Relaxed structures from a DFT study of an interstitial N2 molecule in amorphous Ga-Zn oxide (Ga:Zn = 5:1)

They can include metastable forms and reference structures, such as a clean host or a free molecule. Learned potentials proposed many of the starting structures, and made any amorphous part.

A periodic cell (Ga60N2O102Zn12), relaxed in r2SCAN:
176
Lattice="12.8936 0 0 0 12.8936 0 0 0 12.8936" pbc="T T T"
O 5.894 0.187 0.053
O 0.451 4.9 0.099
O 3.551 5.538 0.139
O 9.265 1.058 0.17
O 11.831 2.407 0.157
O 2.038 2.826 0.172
O 3.702 11.709 0.201
Ga 7.42 1.198 0.269
Zn 7.21 7.593 0.32
O 1.022 0.014 0.433
O 0.192 7.531 0.369
Ga 5.333 5.14 0.514
O 3.366 8.75 0.614
Ga 12.246 9.362 0.572
Ga 2.175 4.558 0.815
Zn 10.06 12.261 0.824
O 11.529 11.066 0.973
O 7.888 9.33 1.14
O 10.682 8.343 1.211
O 8.608 3.987 1.324
O 11.091 5.795 1.27
O 5.914 6.717 1.349
Zn 2.225 1.259 1.407
O 0.829 10.102 1.54
Ga 4.813 12.4 1.458
O 5.658 3.876 1.71
Ga 12.816 6.37 1.793
Ga 0.158 11.869 1.783
Ga 12.056 2.118 1.946
Ga 2.447 9.392 2.03
O 7.215 1.463 2.105
Ga 10.006 4.688 2.247
O 11.519 0.374 2.273
Ga 7.23 3.312 2.345
O 1.468 5.434 2.33
O 8.788 11.903 2.28
O 3.811 0.736 2.415
N 3.341 3.582 2.496
O 0.867 2.152 2.66
Ga 8.432 10.148 2.722
O 11.185 3.428 2.897
O 5.775 11.897 2.939
Ga 10.434 7.577 2.957
Ga 5.758 6.83 3.123
O 3.421 10.457 3.143
O 1.961 8.054 3.197
Ga 7.826 0.181 3.325
O 12.224 7.266 3.411
N 3.083 3.371 3.536
O 9.497 6.003 3.466
Ga 2.507 6.362 3.531
O 1.027 12.349 3.491
O 9.571 9.014 3.677
O 4.23 5.956 3.794
O 6.028 8.513 3.8
Zn 5.161 10.221 3.897
Ga 10.943 0.235 4.011
Ga 4.752 0.327 4.045
O 7.572 3.476 4.129
Ga 0.944 1.137 4.218
O 9.323 1.099 4.215
O 7.925 10.722 4.461
O 6.596 6.121 4.616
Ga 0.609 8.065 4.592
Zn 2.25 11.048 4.56
Zn 11.895 3.372 4.666
O 0.569 9.93 4.711
O 6.706 0.4 4.812
O 4.729 2.06 4.812
O 12.117 1.397 4.941
Zn 8.357 5.235 4.911
O 1.563 6.459 5.086
O 10.913 11.747 5.154
Ga 6.454 2.498 5.259
O 3.741 12.303 5.307
Ga 4.9 5.458 5.544
Ga 9.126 9.532 5.491
Ga 6.467 7.976 5.556
O 1.876 1.862 5.691
Ga 9.363 2.175 5.731
O 10.228 3.788 5.746
Ga 12.086 10.475 5.745
O 5.875 10.1 5.945
Ga 7.14 11.617 5.97
O 12.791 4.283 6.079
O 3.192 4.518 6.121
Ga 3.619 2.718 6.177
O 8.18 8.028 6.175
O 10.847 9.156 6.176
O 5.643 3.94 6.348
Ga 1.482 5.206 6.391
O 5.078 7.062 6.492
O 3.018 9.79 6.457
O 7.74 2.482 6.555
O 0.374 8.117 6.592
O 8.144 5.321 6.869
O 8.646 10.803 6.865
Ga 11.234 4.718 7.029
Zn 11.151 12.793 7.009
O 10.679 6.48 7.106
Ga 3.744 12.729 7.106
O 9.71 1.073 7.2
Ga 4.64 9.917 7.315
Ga 1.165 1.484 7.374
Ga 11.634 8.031 7.441
Ga 1.89 8.752 7.414
O 12.35 11.309 7.387
O 6.814 12.829 7.385
O 4.031 1.597 7.588
O 1.951 12.69 7.644
Ga 6.938 4.236 7.729
Ga 8.874 6.793 7.696
O 12.376 1.176 8.037
Ga 8.048 1.255 8.034
O 1.034 5.446 8.134
O 2.829 7.356 8.103
O 4.62 11.544 8.203
Ga 4.69 6.983 8.378
Ga 8.62 10.082 8.52
Ga 0.847 11.541 8.55
O 1.787 2.752 8.554
O 5.333 8.717 8.586
O 5.977 5.537 8.748
O 11.498 4.251 8.817
O 8.915 8.313 8.793
O 7.304 2.836 8.944
O 1.452 9.844 8.89
Ga 6.283 12.169 9.053
Ga 0.477 3.93 9.211
O 11.943 8.401 9.165
O 7.1 10.558 9.425
Zn 3.385 1.915 9.547
O 8.988 5.839 9.457
Ga 2.074 6.28 9.468
O 8.087 0.265 9.642
O 10.048 10.812 9.571
Ga 12.299 0.996 9.863
O 3.846 6.109 10.005
O 5.523 0.616 10.087
Ga 10.431 4.997 10.178
O 0.45 12.39 10.191
O 4.72 3.162 10.301
Ga 5.176 4.916 10.325
Ga 10.961 9.345 10.336
Ga 5.815 9.389 10.319
Ga 6.345 2.243 10.406
Ga 9.406 12.297 10.536
O 12.852 2.604 10.562
O 1.128 5.014 10.588
Zn 8.468 7.34 10.571
Ga 1.034 9.28 10.619
O 10.697 0.763 10.727
O 1.532 7.511 10.869
O 3.02 0.541 11.01
O 5.08 10.947 11.059
O 4.384 8.537 11.165
O 11.338 6.244 11.307
O 9.778 3.736 11.353
O 7.182 8.656 11.448
O 12.362 9.623 11.539
O 2.095 10.522 11.466
O 9.812 8.618 11.588
Ga 4.656 12.672 11.551
Ga 0.261 6.325 11.735
Ga 1.693 12.319 11.703
O 6.225 5.242 11.802
Ga 10.288 2.123 12.001
O 7.204 2.578 11.973
Zn 3.424 7.254 12.143
O 8.934 11.484 12.111
Ga 0.427 3.169 12.223
Ga 3.767 10.017 12.173
Zn 8.108 4.434 12.281
Ga 8.484 9.763 12.323
O 8.639 6.41 12.515
Ga 10.374 7.002 12.794

A periodic cell (Ga60N2O102Zn12), relaxed in HSE06:
176
Lattice="12.8936 0 0 0 12.8936 0 0 0 12.8936" pbc="T T T"
O 5.901 0.2 0.048
O 0.453 4.9 0.086
O 3.554 5.547 0.138
O 9.263 1.056 0.153
O 11.834 2.401 0.16
O 2.037 2.84 0.182
O 3.721 11.715 0.196
Ga 7.422 1.212 0.258
Zn 7.215 7.602 0.33
O 1.038 0.006 0.433
O 0.187 7.532 0.364
Ga 5.333 5.144 0.511
O 3.354 8.765 0.619
Ga 12.238 9.37 0.569
Ga 2.172 4.575 0.803
Zn 10.049 12.26 0.829
O 11.533 11.077 0.965
O 7.906 9.34 1.145
O 10.693 8.338 1.209
O 8.606 3.999 1.33
O 11.095 5.802 1.276
Zn 2.225 1.265 1.41
O 5.927 6.706 1.359
Ga 4.819 12.422 1.449
O 0.814 10.1 1.541
O 5.659 3.861 1.68
Ga 12.814 6.387 1.795
Ga 0.158 11.873 1.774
Ga 12.054 2.121 1.95
Ga 2.426 9.388 2.032
O 7.233 1.47 2.096
Ga 10.009 4.694 2.246
O 11.52 0.381 2.277
Ga 7.224 3.32 2.335
O 1.465 5.445 2.318
O 8.801 11.907 2.313
O 3.818 0.742 2.417
N 3.338 3.627 2.515
O 0.863 2.15 2.662
Ga 8.443 10.151 2.73
O 11.187 3.435 2.89
O 5.75 11.884 2.928
Ga 10.438 7.576 2.956
Ga 5.737 6.83 3.127
O 1.942 8.049 3.195
O 3.394 10.438 3.152
Ga 7.852 0.214 3.327
O 12.223 7.269 3.413
N 3.081 3.324 3.524
O 9.5 6.006 3.461
Ga 2.492 6.364 3.533
O 1.011 12.355 3.487
O 9.583 9.012 3.673
O 4.213 5.96 3.795
O 5.993 8.503 3.807
Zn 5.145 10.213 3.87
Ga 10.949 0.245 4.012
Ga 4.763 0.313 4.043
O 7.554 3.488 4.117
Ga 0.937 1.139 4.216
O 9.336 1.116 4.222
O 7.91 10.671 4.464
O 6.571 6.122 4.614
Ga 0.603 8.068 4.597
Zn 2.232 11.056 4.551
Zn 11.887 3.38 4.667
O 0.558 9.928 4.731
O 6.717 0.367 4.797
O 4.744 2.04 4.82
O 12.118 1.41 4.932
Zn 8.333 5.26 4.904
O 1.56 6.463 5.089
O 10.93 11.771 5.163
Ga 6.451 2.52 5.255
O 3.742 12.301 5.303
Ga 4.896 5.462 5.542
Ga 9.112 9.495 5.491
Ga 6.441 8 5.564
O 1.868 1.846 5.694
Ga 9.367 2.18 5.743
O 10.24 3.78 5.763
Ga 12.072 10.478 5.755
O 5.874 10.07 5.96
Ga 7.143 11.592 5.96
O 12.789 4.307 6.07
O 3.188 4.497 6.086
Ga 3.611 2.701 6.159
O 8.164 8.002 6.159
O 10.842 9.153 6.175
O 5.643 3.947 6.346
Ga 1.488 5.2 6.382
O 7.734 2.466 6.538
O 5.071 7.057 6.501
O 3.015 9.792 6.492
O 0.371 8.115 6.598
O 8.145 5.31 6.872
O 8.636 10.77 6.859
Ga 11.241 4.722 7.031
Zn 11.163 12.808 7.004
O 10.674 6.478 7.109
Ga 3.736 12.719 7.099
O 9.716 1.084 7.206
Ga 4.639 9.913 7.33
Ga 1.18 1.472 7.387
Ga 11.628 8.028 7.434
Ga 1.88 8.754 7.43
O 12.345 11.308 7.394
O 6.834 12.81 7.375
O 4.005 1.588 7.576
O 1.948 12.675 7.647
Ga 6.931 4.238 7.728
Ga 8.87 6.777 7.701
Ga 8.049 1.246 8.023
O 12.391 1.167 8.046
O 1.076 5.422 8.131
O 2.825 7.369 8.12
O 4.632 11.55 8.19
Ga 4.687 6.985 8.384
Ga 8.611 10.072 8.521
O 1.781 2.736 8.571
O 5.321 8.716 8.604
Ga 0.837 11.541 8.556
O 5.976 5.535 8.747
O 11.516 4.264 8.817
O 8.867 8.3 8.784
O 7.303 2.828 8.923
O 1.42 9.84 8.902
Ga 6.29 12.169 9.04
Ga 0.488 3.932 9.216
O 11.906 8.39 9.158
O 7.095 10.559 9.422
Zn 3.392 1.923 9.55
O 9.002 5.837 9.46
Ga 2.08 6.282 9.472
O 8.098 0.262 9.63
O 10.034 10.802 9.575
Ga 12.309 1.002 9.87
O 3.852 6.106 9.995
O 5.542 0.611 10.086
Ga 10.44 4.993 10.178
O 0.465 12.402 10.194
O 4.737 3.165 10.288
Ga 5.181 4.919 10.324
Ga 10.965 9.349 10.338
Ga 5.821 9.392 10.329
Ga 6.354 2.242 10.391
Ga 9.407 12.296 10.533
O 12.857 2.609 10.571
O 1.123 5.031 10.581
Zn 8.479 7.345 10.574
Ga 1.048 9.284 10.637
O 10.704 0.759 10.724
O 1.534 7.514 10.875
O 3.037 0.543 11.015
O 5.079 10.948 11.057
O 4.408 8.539 11.197
O 9.792 3.731 11.35
O 11.336 6.24 11.312
O 7.191 8.669 11.457
O 12.367 9.623 11.536
O 2.107 10.528 11.468
Ga 4.671 12.671 11.546
O 9.82 8.623 11.59
Ga 0.255 6.327 11.733
Ga 1.711 12.324 11.702
O 6.223 5.237 11.802
Ga 10.297 2.118 11.996
O 7.214 2.576 11.954
O 8.944 11.48 12.106
Ga 0.426 3.167 12.233
Zn 3.411 7.271 12.159
Ga 3.776 10.023 12.18
Zn 8.118 4.436 12.28
Ga 8.493 9.764 12.325
O 8.644 6.42 12.515
Ga 10.378 7.001 12.795
